Relaxed crystal structures

MgCuBi (F-43m), relaxed in PBE:
{"group": "F-43m", "cell": {"a": 6.437}, "sites": [["Mg", "4a", 0, 0, 0], ["Cu", "4c", 0.25, 0.25, 0.25], ["Bi", "4b", 0.5, 0.5, 0.5]]}

MnPtBi (F-43m), relaxed in PBE:
{"group": "F-43m", "cell": {"a": 6.412}, "sites": [["Mn", "4a", 0, 0, 0], ["Pt", "4c", 0.25, 0.25, 0.25], ["Bi", "4b", 0.5, 0.5, 0.5]]}

MgPtBi (F-43m), relaxed in PBE:
{"group": "F-43m", "cell": {"a": 6.529}, "sites": [["Mg", "4a", 0, 0, 0], ["Pt", "4c", 0.25, 0.25, 0.25], ["Bi", "4b", 0.5, 0.5, 0.5]]}
